Relaxed structures: Fm-3m HfC(100) on Pmc21 ScAlN2(110) [wurtzite (10-10)]

6 cells of HfC(100) on 2 of ScAlN2(110), with [011] along [1-10]; the film is strained by +3.6% and +0.4% in the plane and −0.5% along its normal. The learned potential PET-MAD placed the film on the substrate, for up to three pairs of terminations. DFT then relaxed up to 6 Å on each side of the interface, with the rest of the substrate held and the rest of the film rigid, and the same atoms of each slab alone.

The interface (28 Al, 30 C, 30 Hf, 56 N and 28 Sc atoms), relaxed in r2SCAN+rVV10:
172
Lattice="0 6.7844 0 -9.8678 0 0 0 0 43.2" pbc="T T F"
Sc -7.352 4.677 6.701
Sc -2.418 4.677 6.701
N -5.464 1.122 6.818
N -0.53 1.122 6.818
N -5.371 4.73 6.86
N -0.437 4.73 6.86
Al -7.2 1.223 7.182
Al -2.266 1.223 7.182
N -7.933 6.409 7.633
N -2.999 6.409 7.633
Sc -4.944 2.88 7.691
Sc -0.011 2.88 7.691
Al -9.832 6.357 7.666
Al -4.899 6.357 7.666
N -7.704 2.896 7.795
N -2.77 2.896 7.795
N -5.261 6.376 9.629
N -0.327 6.376 9.629
N -5.431 2.754 9.719
N -0.498 2.754 9.719
Al -7.301 2.873 9.713
Al -2.368 2.873 9.713
Sc -7.413 6.293 9.661
Sc -2.479 6.293 9.661
N -7.898 1.298 10.523
N -2.964 1.298 10.523
Al -9.79 1.21 10.593
Al -4.856 1.21 10.593
Sc -4.944 4.517 10.635
Sc -0.01 4.517 10.635
N -7.71 4.477 10.68
N -2.776 4.477 10.68
Sc -7.404 1.184 12.52
N -5.242 1.225 12.497
Sc -2.47 1.184 12.52
N -0.308 1.225 12.497
N -5.431 4.391 12.624
N -0.497 4.391 12.624
Al -7.309 4.495 12.566
Al -2.375 4.495 12.566
N -7.898 2.951 13.433
N -2.964 2.951 13.433
Al -9.776 2.847 13.491
Al -4.842 2.847 13.491
Sc -4.937 6.158 13.537
Sc -0.003 6.158 13.537
N -7.709 6.117 13.56
N -2.775 6.117 13.56
Sc -7.404 2.81 15.417
Sc -2.47 2.81 15.417
N -5.242 2.852 15.393
N -0.308 2.852 15.393
N -5.431 6.018 15.52
N -0.497 6.018 15.52
Al -7.309 6.121 15.462
Al -2.375 6.121 15.462
N -7.898 4.577 16.329
N -2.964 4.577 16.329
Sc -4.937 1 16.433
Sc -0.003 1 16.433
Al -9.776 4.473 16.388
Al -4.842 4.473 16.388
N -7.709 0.959 16.456
N -2.775 0.959 16.456
Sc -7.404 4.436 18.313
Sc -2.47 4.436 18.313
N -5.242 4.478 18.29
N -0.308 4.478 18.29
N -5.431 0.86 18.417
N -0.497 0.86 18.417
Al -7.309 0.963 18.358
Al -2.375 0.963 18.358
N -7.898 6.203 19.226
N -2.964 6.203 19.226
Sc -4.937 2.627 19.329
Sc -0.003 2.627 19.329
Al -9.776 6.1 19.284
Al -4.842 6.1 19.284
N -7.709 2.585 19.353
N -2.775 2.585 19.353
Al -2.399 2.607 21.218
Sc -2.499 6.048 21.204
Sc -7.393 6.126 21.244
N -5.267 6.084 21.198
N -0.296 6.111 21.168
N -5.428 2.487 21.329
N -0.501 2.519 21.284
Al -7.293 2.585 21.271
N -2.997 1.053 22.043
Al -9.751 0.96 22.127
Sc -9.724 4.271 22.123
Al -4.862 0.915 22.179
N -7.864 1.092 22.219
N -2.948 4.193 22.153
N -7.583 4.241 22.297
Sc -5.106 4.23 22.314
N -0.43 0.98 23.909
Al -2.354 4.278 23.918
Sc -2.491 1.007 23.993
N -0.533 4.149 23.982
N -5.129 0.858 24.133
Sc -7.432 1.081 24.318
Al -7.435 4.346 24.327
N -5.515 3.976 24.514
Al -0.182 2.534 24.848
N -2.595 5.928 24.88
Sc -0.259 5.896 24.946
N -2.775 2.849 25.004
N -8.046 6.04 24.964
Al -4.593 2.401 25.086
Sc -4.609 5.751 25.146
N -8.266 2.906 25.187
C -0.617 1.719 27.131
Hf -2.32 3.332 27.118
Hf -8.76 3.388 27.241
C -0.598 5.133 27.247
C -4.054 1.744 27.264
Hf -2.292 6.708 27.294
C -4.03 5.163 27.36
Hf -8.73 6.775 27.391
C -7.167 1.66 27.462
Hf -5.62 3.507 27.51
C -7.148 5.106 27.495
Hf -5.61 0.097 27.603
C -8.868 0.022 29.629
C -2.277 0.025 29.564
Hf -0.647 1.747 29.581
Hf -3.901 1.762 29.642
C -8.875 3.409 29.64
C -2.278 3.401 29.577
Hf -3.894 5.113 29.65
Hf -0.636 5.096 29.582
C -5.558 0.052 29.707
Hf -7.258 1.75 29.687
C -5.558 3.431 29.679
Hf -7.25 5.104 29.701
Hf -8.864 0.032 31.942
Hf -5.574 0.032 31.942
Hf -2.285 0.032 31.942
C -7.219 1.728 31.942
C -3.93 1.728 31.942
C -0.64 1.728 31.942
Hf -8.864 3.424 31.942
Hf -5.574 3.424 31.942
Hf -2.285 3.424 31.942
C -7.219 5.12 31.942
C -3.93 5.12 31.942
C -0.64 5.12 31.942
Hf -7.218 1.728 34.21
Hf -3.929 1.728 34.21
Hf -0.64 1.728 34.21
Hf -7.218 5.121 34.21
Hf -3.929 5.121 34.21
Hf -0.64 5.121 34.21
C -8.866 0.029 34.258
C -5.577 0.029 34.258
C -2.288 0.029 34.258
C -8.866 3.421 34.258
C -5.577 3.421 34.258
C -2.288 3.421 34.258
Hf -8.864 0.032 36.45
Hf -5.575 0.032 36.45
Hf -2.286 0.032 36.45
Hf -8.864 3.424 36.45
Hf -5.575 3.424 36.45
Hf -2.286 3.424 36.45
C -7.221 1.724 36.523
C -3.932 1.724 36.523
C -0.642 1.724 36.523
C -7.221 5.116 36.523
C -3.932 5.116 36.523
C -0.642 5.116 36.523

The strained slab of Fm-3m HfC(100) alone (30 C and 30 Hf atoms), relaxed in r2SCAN+rVV10:
60
Lattice="0 6.7844 0 -9.8678 0 0 0 0 22.4" pbc="T T F"
C -7.22 1.729 6.62
C -3.931 1.729 6.62
C -0.642 1.729 6.62
C -7.22 5.121 6.62
C -3.931 5.121 6.62
C -0.642 5.121 6.62
Hf -8.864 0.036 6.686
Hf -5.574 0.036 6.686
Hf -2.285 0.036 6.686
Hf -8.864 3.429 6.686
Hf -5.574 3.429 6.686
Hf -2.285 3.429 6.686
C -8.864 0.035 8.891
C -5.575 0.035 8.891
C -2.285 0.035 8.891
Hf -7.219 1.732 8.91
Hf -3.929 1.732 8.91
Hf -0.64 1.732 8.91
C -8.864 3.427 8.891
C -5.575 3.427 8.891
C -2.285 3.427 8.891
Hf -7.219 5.124 8.91
Hf -3.929 5.124 8.91
Hf -0.64 5.124 8.91
Hf -8.864 0.035 11.2
Hf -5.574 0.035 11.2
Hf -2.285 0.035 11.2
C -7.219 1.732 11.2
C -3.93 1.732 11.2
C -0.64 1.732 11.2
Hf -8.864 3.428 11.2
Hf -5.574 3.428 11.2
Hf -2.285 3.428 11.2
C -7.219 5.124 11.2
C -3.93 5.124 11.2
C -0.64 5.124 11.2
C -8.866 0.033 13.516
C -5.577 0.033 13.516
C -2.288 0.033 13.516
Hf -7.218 1.732 13.468
Hf -3.929 1.732 13.468
Hf -0.639 1.732 13.468
C -8.866 3.425 13.516
C -5.577 3.425 13.516
C -2.288 3.425 13.516
Hf -7.218 5.125 13.468
Hf -3.929 5.125 13.468
Hf -0.639 5.125 13.468
Hf -8.864 0.035 15.708
Hf -5.575 0.035 15.708
Hf -2.286 0.035 15.708
Hf -8.864 3.428 15.708
Hf -5.575 3.428 15.708
Hf -2.286 3.428 15.708
C -7.221 1.728 15.781
C -3.932 1.728 15.781
C -0.642 1.728 15.781
C -7.221 5.12 15.781
C -3.932 5.12 15.781
C -0.642 5.12 15.781
